Relaxed structures from a DFT study of a regular Si-O bond near the interface of SiO2 on the polar faces of GaN

They can include metastable forms and reference structures, such as a clean host or a free molecule. Learned potentials proposed many of the starting structures, and made any amorphous part.

A reaction's end (Ga79H8N75O74Si33), relaxed in HSE06:
269
Lattice="11.4786 0 0 -0.4415 11.4701 0 0.483 -0.349 25.1699" pbc="T T T"
N 2.321 8.875 0.444
N 8.475 7.231 0.518
N 4.615 11.146 0.614
N 9.403 4.21 0.707
N 6.268 4.907 0.748
N 3.245 5.76 0.722
N 0.137 6.504 0.732
N 5.429 8.044 0.697
N 10.729 9.591 0.833
N 1.91 0.486 0.858
N 10.334 1.215 0.913
N 7.221 1.953 0.904
N 1.032 3.495 0.858
N 7.74 10.384 0.857
N 4.136 2.748 0.971
Ga 4.092 9.38 1.223
Ga 8.034 5.458 1.271
Ga 1.901 7.089 1.27
Ga 10.275 7.763 1.262
Ga 7.219 8.577 1.333
Ga 1.049 10.115 1.325
Ga 6.779 0.144 1.396
Ga 3.741 0.911 1.36
Ga 9 2.459 1.445
Ga 2.787 4.021 1.439
Ga 11.143 4.763 1.374
Ga 5.021 6.231 1.373
Ga 0.584 1.73 1.505
Ga 5.905 3.213 1.53
Ga 9.476 10.917 1.501
N 1.927 7.074 3.248
N 10.278 7.804 3.249
N 4.121 9.345 3.22
N 3.708 0.916 3.335
N 11.173 4.749 3.329
N 8.091 5.52 3.26
N 5.019 6.283 3.312
N 7.221 8.563 3.283
N 1.049 10.096 3.284
N 6.785 0.148 3.354
N 0.611 1.705 3.422
N 8.984 2.464 3.393
N 5.905 3.217 3.44
N 2.797 4.005 3.37
N 9.448 10.874 3.421
Ga 3.248 5.8 3.941
Ga 0.149 6.551 3.902
Ga 8.536 7.285 3.941
Ga 5.446 8.076 3.921
Ga 2.379 8.842 3.926
Ga 1.94 0.404 3.965
Ga 10.319 1.196 4.031
Ga 7.228 1.927 4.019
Ga 4.119 2.707 3.996
Ga 1.03 3.499 3.999
Ga 9.403 4.262 3.974
Ga 6.348 5.024 3.982
Ga 10.769 9.569 3.952
Ga 7.67 10.341 3.978
Ga 4.577 11.105 3.958
N 1.931 0.406 5.915
N 4.127 2.719 5.939
N 1.037 3.487 5.93
N 9.407 4.258 5.926
N 6.348 5.025 5.928
N 3.271 5.794 5.883
N 0.164 6.55 5.871
N 8.543 7.295 5.903
N 5.47 8.074 5.89
N 2.391 8.851 5.883
N 10.78 9.584 5.904
N 7.683 10.345 5.933
N 4.591 11.111 5.917
N 10.328 1.186 5.974
N 7.227 1.939 5.955
Ga 3.695 0.918 6.532
Ga 2.801 4.021 6.53
Ga 11.184 4.761 6.522
Ga 1.944 7.062 6.494
Ga 10.307 7.816 6.535
Ga 6.802 0.149 6.566
Ga 0.63 1.695 6.572
Ga 8.992 2.464 6.57
Ga 5.908 3.238 6.553
Ga 8.096 5.528 6.6
Ga 5.029 6.297 6.561
Ga 7.231 8.57 6.572
Ga 4.154 9.331 6.56
Ga 1.055 10.1 6.561
Ga 9.457 10.852 6.568
N 1.971 7.065 8.421
N 6.821 0.154 8.516
N 3.7 0.926 8.47
N 0.658 1.696 8.529
N 8.994 2.45 8.509
N 5.909 3.244 8.501
N 2.79 4.04 8.462
N 11.18 4.75 8.461
N 5.048 6.295 8.522
N 10.303 7.822 8.486
N 7.25 8.577 8.537
N 4.178 9.329 8.531
N 1.063 10.102 8.527
N 9.485 10.85 8.523
N 8.086 5.521 8.568
Ga 4.106 2.747 9.035
Ga 0.2 6.551 8.994
Ga 10.348 1.187 9.113
Ga 7.219 1.955 9.14
Ga 1.044 3.514 9.127
Ga 9.427 4.229 9.143
Ga 3.271 5.801 9.147
Ga 2.386 8.816 9.123
Ga 4.596 11.153 9.089
Ga 1.972 0.404 9.184
Ga 6.312 5.002 9.238
Ga 8.559 7.302 9.201
Ga 5.513 8.046 9.2
Ga 10.793 9.568 9.201
Ga 7.723 10.36 9.181
N 4.047 2.781 10.919
N 0.261 6.561 10.863
N 10.391 1.2 11.034
N 4.584 11.177 11.045
N 7.186 1.955 11.091
N 1.002 3.545 11.105
N 9.417 4.199 11.089
N 3.293 5.812 11.065
N 2.44 8.819 11.073
N 7.787 10.387 11.125
N 2.01 0.403 11.187
N 8.556 7.285 11.185
N 5.536 8.071 11.224
N 10.836 9.505 11.21
N 6.261 4.973 11.256
Ga 4.194 9.379 11.452
Ga 0.659 1.733 11.623
Ga 11.16 4.882 11.586
Ga 6.831 0.159 11.708
Ga 3.799 1.056 11.688
Ga 8.991 2.401 11.711
Ga 5.774 3.126 11.705
Ga 2.799 4.055 11.736
Ga 10.394 7.637 11.655
Ga 8.07 5.457 11.762
Ga 1.949 7.026 11.757
Ga 9.576 10.89 11.755
Ga 7.313 8.64 11.898
Ga 1.14 10.045 11.85
Ga 4.955 6.297 11.956
O 10.67 6.03 13.074
O 4.881 2.024 13.178
H 2.782 3.974 13.268
H 1.727 6.909 13.265
O 8.802 1.873 13.44
O 6.007 11.099 13.374
O 10.553 -0.132 13.478
O 1.071 1.547 13.532
O 8.214 5.281 13.551
O 1.372 9.703 13.617
O 7.416 8.917 13.707
H 0.495 0.791 13.816
O 4.712 6.387 13.782
H 1.082 2.229 14.241
Si 9.628 5.558 14.24
Si 9.538 0.786 14.369
Si 6.869 10.258 14.441
Si 4.924 2.365 14.786
O 6.029 3.567 14.879
Si 2.24 9.444 14.933
O 10.149 4.215 14.961
O 3.052 8.043 14.968
O 3.336 10.645 14.995
O 8.067 11.204 15.028
Si 3.841 6.638 15.117
O 3.475 2.869 15.316
O 2.735 5.424 15.307
O 9.596 6.774 15.306
O 10.43 1.608 15.47
O 0.94 3.308 15.609
O 5.361 1.111 15.696
O 5.825 10.041 15.672
Si 10.807 3.118 15.931
Si 2.433 3.955 15.908
O 7.311 5.787 16.019
Si 4.569 11.015 15.976
Si 6.732 4.26 16.165
O 1.344 9.517 16.261
Si 8.458 6.884 16.436
O 4.704 6.706 16.531
O 7.871 3.26 16.711
O 8.094 8.452 16.661
O 10.358 9.868 16.89
O 5.568 4.375 17.289
O 10.308 3.288 17.476
O 2.477 4.05 17.494
Si 0.362 9.573 17.509
Si 8.883 9.598 17.507
O 4.119 10.8 17.508
O 7.935 10.886 17.723
Si 5.199 5.86 17.844
O 9.037 6.409 17.868
Si 8.772 3.148 18.06
O 0.423 8.157 18.314
O 0.814 10.78 18.512
O 6.526 6.346 18.692
O 8.513 1.758 18.818
Si 2.64 4.81 18.898
O 3.979 5.725 18.888
Si 4.78 -0.189 19.033
Si 7.902 0.275 19.02
O 9.249 9.143 19.023
O 8.315 4.304 19.106
Si 8.068 5.911 19.068
O 6.314 0.278 19.181
O 1.37 5.773 19.161
O 3.89 1.142 19.28
Si 0.917 7.27 19.578
O 2.77 3.609 19.948
O 3.936 10.034 20.009
Si 1.104 -0.191 20.056
O 2.218 7.985 20.213
O 1.573 1.335 20.33
Si 3.037 2.065 20.307
Si 9.333 10.066 20.358
O 8.053 11.044 20.361
O 8.541 6.573 20.455
O 10.597 11.063 20.454
O 11.171 7.105 20.643
Si 2.792 9.322 20.922
O 1.565 10.367 21.028
Si 9.709 7.332 21.287
O 9.408 8.915 21.471
O 3.914 2.183 21.657
O 5.345 0.062 22.345
O 3.211 8.896 22.435
Si 4.82 1.501 22.795
O 9.626 6.749 22.817
O 5.718 8.986 23.421
O 6.035 2.276 23.543
O 4.945 4.521 23.497
O 11.071 4.623 23.547
O 1.12 7.67 23.545
O 9.812 2.253 23.623
O 8.378 4.423 23.647
O 2.349 5.069 23.57
O 1.137 1.192 23.746
O 6.976 6.586 23.668
O 7.803 -0.231 23.819
O 4.282 6.945 23.822
Si 2.305 8.707 23.787
Ga 5.615 10.73 23.784
O 9.921 10.667 23.838
Ga 0.783 5.914 23.942
O 8.319 8.654 23.852
O 1.698 10.221 23.875
O 3.709 1.071 23.961
Ga 6.616 4.026 23.964
Si 8.528 7.069 23.954
Ga 10.872 0.907 24.11
Si 9.811 3.789 24.054
Si 3.797 5.412 24.098
Si 5.745 7.587 24.1
Si 2.336 0.297 24.273
Si 8.458 10.187 24.261
H 7.681 1.567 25.05
H 1.523 3.092 25.007
H 11.156 9.361 24.988
H 4.698 2.412 25.127

A reaction's end (Ga79H8N75O74Si33), relaxed in HSE06:
269
Lattice="11.4786 0 0 -0.4415 11.4701 0 0.483 -0.349 25.1699" pbc="T T T"
N 2.332 8.87 0.442
N 8.484 7.226 0.514
N 4.626 11.141 0.614
N 9.413 4.205 0.705
N 6.278 4.902 0.747
N 3.255 5.755 0.721
N 0.148 6.499 0.731
N 5.439 8.038 0.695
N 10.74 9.586 0.832
N 1.922 0.482 0.857
N 10.344 1.21 0.912
N 7.231 1.947 0.903
N 1.043 3.49 0.857
N 7.751 10.379 0.858
N 4.147 2.742 0.969
Ga 4.103 9.375 1.223
Ga 8.045 5.453 1.269
Ga 1.912 7.084 1.268
Ga 10.285 7.758 1.26
Ga 7.228 8.572 1.332
Ga 1.06 10.109 1.323
Ga 6.79 0.138 1.397
Ga 3.752 0.906 1.36
Ga 9.011 2.454 1.443
Ga 2.799 4.015 1.437
Ga 11.154 4.758 1.373
Ga 5.031 6.225 1.372
Ga 0.595 1.725 1.503
Ga 5.916 3.208 1.529
Ga 9.487 10.911 1.501
N 1.938 7.069 3.246
N 10.289 7.798 3.248
N 4.132 9.339 3.22
N 3.72 0.91 3.335
N 11.184 4.743 3.328
N 8.102 5.514 3.258
N 5.031 6.277 3.311
N 7.232 8.557 3.283
N 1.06 10.09 3.283
N 6.797 0.142 3.355
N 0.622 1.698 3.421
N 8.995 2.457 3.392
N 5.917 3.211 3.44
N 2.809 3.999 3.369
N 9.459 10.867 3.421
Ga 3.259 5.795 3.94
Ga 0.161 6.545 3.9
Ga 8.547 7.278 3.94
Ga 5.456 8.071 3.921
Ga 2.39 8.837 3.927
Ga 1.951 0.398 3.963
Ga 10.33 1.19 4.03
Ga 7.24 1.922 4.019
Ga 4.131 2.701 3.995
Ga 1.041 3.493 3.996
Ga 9.414 4.256 3.972
Ga 6.36 5.018 3.981
Ga 10.781 9.562 3.953
Ga 7.681 10.335 3.979
Ga 4.588 11.099 3.96
N 1.945 0.399 5.912
N 4.141 2.712 5.938
N 1.049 3.48 5.925
N 9.417 4.25 5.924
N 6.36 5.019 5.928
N 3.282 5.79 5.882
N 0.176 6.544 5.869
N 8.555 7.287 5.903
N 5.481 8.068 5.891
N 2.403 8.845 5.885
N 10.793 9.577 5.906
N 7.694 10.338 5.935
N 4.602 11.104 5.92
N 10.339 1.178 5.972
N 7.24 1.932 5.956
Ga 3.706 0.912 6.533
Ga 2.814 4.015 6.525
Ga 11.195 4.754 6.517
Ga 1.956 7.057 6.497
Ga 10.319 7.807 6.533
Ga 6.813 0.145 6.566
Ga 0.643 1.687 6.567
Ga 9.006 2.456 6.572
Ga 5.921 3.231 6.554
Ga 8.108 5.52 6.601
Ga 5.04 6.29 6.561
Ga 7.242 8.561 6.57
Ga 4.165 9.325 6.565
Ga 1.069 10.096 6.564
Ga 9.469 10.845 6.567
N 1.982 7.064 8.426
N 6.832 0.15 8.519
N 3.711 0.92 8.471
N 0.671 1.687 8.517
N 9.011 2.438 8.512
N 5.926 3.237 8.502
N 2.806 4.036 8.451
N 11.19 4.744 8.45
N 5.059 6.287 8.522
N 10.314 7.811 8.486
N 7.26 8.565 8.536
N 4.189 9.323 8.54
N 1.078 10.099 8.532
N 9.496 10.838 8.525
N 8.098 5.511 8.572
Ga 4.119 2.743 9.03
Ga 0.211 6.537 8.995
Ga 10.372 1.177 9.114
Ga 7.237 1.951 9.146
Ga 1.057 3.505 9.117
Ga 9.444 4.22 9.143
Ga 3.282 5.794 9.146
Ga 2.397 8.812 9.132
Ga 4.607 11.151 9.094
Ga 1.981 0.409 9.199
Ga 6.322 4.996 9.241
Ga 8.57 7.292 9.203
Ga 5.523 8.036 9.201
Ga 10.81 9.554 9.188
Ga 7.727 10.35 9.169
N 4.064 2.778 10.911
N 0.268 6.549 10.865
N 10.412 1.164 11.034
N 7.209 1.956 11.103
N 1.019 3.545 11.06
N 9.433 4.181 11.091
N 3.301 5.812 11.063
N 2.452 8.819 11.097
N 7.786 10.37 11.12
N 4.603 11.175 11.053
N 2.028 0.403 11.194
N 8.566 7.275 11.193
N 5.547 8.063 11.226
N 10.854 9.491 11.21
N 6.268 4.971 11.261
Ga 4.213 9.375 11.449
Ga 11.185 4.855 11.59
Ga 6.846 0.162 11.711
Ga 3.806 1.058 11.688
Ga 0.669 1.746 11.714
Ga 9.029 2.379 11.704
Ga 5.782 3.124 11.705
Ga 2.797 4.046 11.717
Ga 10.404 7.614 11.654
Ga 9.576 10.865 11.661
Ga 8.083 5.438 11.763
Ga 1.954 7.014 11.758
Ga 1.166 10.06 11.844
Ga 7.318 8.625 11.905
Ga 4.956 6.292 11.966
O 10.679 5.987 13.082
O 4.871 2.035 13.177
H 2.786 3.989 13.251
H 1.706 6.921 13.263
O 8.902 1.744 13.408
O 6.046 11.151 13.393
O 0.716 1.738 13.509
O 10.075 11.148 13.549
O 8.216 5.252 13.55
O 7.407 8.932 13.712
O 1.212 9.76 13.664
O 4.685 6.423 13.789
H 1.294 2.374 13.929
H 10.904 10.765 13.893
Si 9.633 5.51 14.246
Si 9.579 0.778 14.47
Si 6.87 10.273 14.454
Si 4.882 2.389 14.782
O 5.99 3.588 14.886
O 2.985 8.064 14.933
Si 2.187 9.473 14.928
O 3.316 10.646 14.937
O 10.113 4.153 14.964
Si 3.799 6.667 15.119
O 8.089 11.181 15.07
O 3.427 2.893 15.289
O 2.708 5.449 15.317
O 9.6 6.739 15.304
O 10.393 1.572 15.608
O 5.31 1.127 15.687
O 5.801 10.065 15.665
O 0.913 3.401 15.779
Si 2.421 3.984 15.949
Si 4.53 11.029 15.949
Si 10.809 3.111 15.977
O 7.291 5.806 16.007
Si 6.697 4.285 16.169
O 1.344 9.566 16.284
Si 8.459 6.877 16.429
O 4.655 6.758 16.54
O 8.111 8.452 16.65
O 7.818 3.27 16.721
O 10.355 9.883 16.87
O 5.537 4.428 17.291
O 10.254 3.314 17.507
O 2.613 4.075 17.524
Si 0.348 9.592 17.524
Si 8.882 9.606 17.501
O 4.061 10.812 17.477
O 7.924 10.884 17.721
Si 5.176 5.913 17.849
O 9.028 6.402 17.866
Si 8.721 3.161 18.07
O 0.415 8.163 18.299
O 0.782 10.791 18.539
O 6.517 6.402 18.674
O 8.459 1.765 18.823
Si 2.671 4.838 18.928
O 3.993 5.781 18.939
Si 4.741 -0.18 19.004
Si 7.872 0.273 19.012
O 9.272 9.168 19.015
O 8.251 4.317 19.113
O 1.375 5.782 19.149
Si 8.043 5.928 19.064
O 6.284 0.254 19.15
O 3.873 1.165 19.262
Si 0.905 7.273 19.566
O 2.77 3.635 19.983
O 3.893 10.052 19.988
Si 1.083 -0.172 20.082
O 2.194 7.998 20.212
O 1.571 1.349 20.346
Si 3.035 2.081 20.31
O 8.522 6.591 20.449
Si 9.322 10.083 20.36
O 8.027 11.042 20.352
O 10.574 11.095 20.482
O 11.154 7.106 20.625
Si 2.77 9.333 20.92
O 1.54 10.374 21.048
Si 9.697 7.34 21.277
O 9.399 8.923 21.465
O 3.928 2.176 21.652
O 5.359 0.056 22.342
O 3.212 8.899 22.425
Si 4.831 1.495 22.791
O 9.626 6.75 22.805
O 5.722 8.982 23.419
O 6.043 2.272 23.541
O 4.956 4.52 23.495
O 11.077 4.624 23.544
O 1.131 7.664 23.542
O 9.824 2.249 23.621
O 8.387 4.419 23.646
O 2.359 5.061 23.57
O 1.147 1.186 23.746
O 6.982 6.582 23.666
O 7.814 -0.235 23.819
O 4.286 6.943 23.82
Si 2.316 8.702 23.783
Ga 5.625 10.726 23.783
O 9.931 10.661 23.839
Ga 0.793 5.909 23.941
O 8.324 8.65 23.853
O 1.707 10.215 23.879
O 3.72 1.064 23.957
Ga 6.625 4.021 23.962
Si 8.534 7.064 23.951
Ga 10.882 0.902 24.109
Si 9.82 3.786 24.052
Si 3.806 5.407 24.096
Si 5.751 7.583 24.098
Si 2.347 0.291 24.272
Si 8.468 10.182 24.262
H 7.691 1.56 25.049
H 1.534 3.087 25.005
H 11.167 9.356 24.988
H 4.71 2.406 25.125
